Relaxed structures: Im-3m Na(100) on Fm-3m YSe(100)

1 cell of Na(100) on 1 of YSe(100), with [010] along [011]; the film is strained by −2.9% and −2.9% in the plane and +4.8% along its normal. The learned potential PET-MAD placed the film on the substrate, for up to three pairs of terminations. DFT then relaxed up to 6 Å on each side of the interface, with the rest of the substrate held and the rest of the film rigid, and the same atoms of each slab alone.

The interface (Na6Se5Y5), relaxed in r2SCAN+rVV10:
16
Lattice="4.0599 0 0 0 4.0599 0 0 0 38.4" pbc="T T F"
Se 2.03 2.028 6.538
Y 0 4.057 6.935
Y 2.03 2.024 9.512
Se 4.059 4.055 9.658
Y 0 0 12.449
Se 2.03 2.03 12.449
Se 0.001 0.004 15.277
Y 2.031 2.034 15.345
Y 0.002 0.008 18.03
Se 2.032 2.038 18.245
Na 2.025 2.051 21.089
Na 4.055 0.025 23.149
Na 2.024 2.059 25.386
Na 4.054 0.031 27.667
Na 2.024 2.059 29.838
Na 4.059 0.03 32.109

The strained slab of Im-3m Na(100) alone (Na6), relaxed in r2SCAN+rVV10:
6
Lattice="4.0599 0 0 0 4.0599 0 0 0 25.6" pbc="T T F"
Na 2.025 2.056 7.258
Na 4.053 0.026 9.444
Na 2.021 2.056 11.663
Na 4.05 0.026 13.879
Na 2.021 2.055 16.049
Na 4.056 0.026 18.321
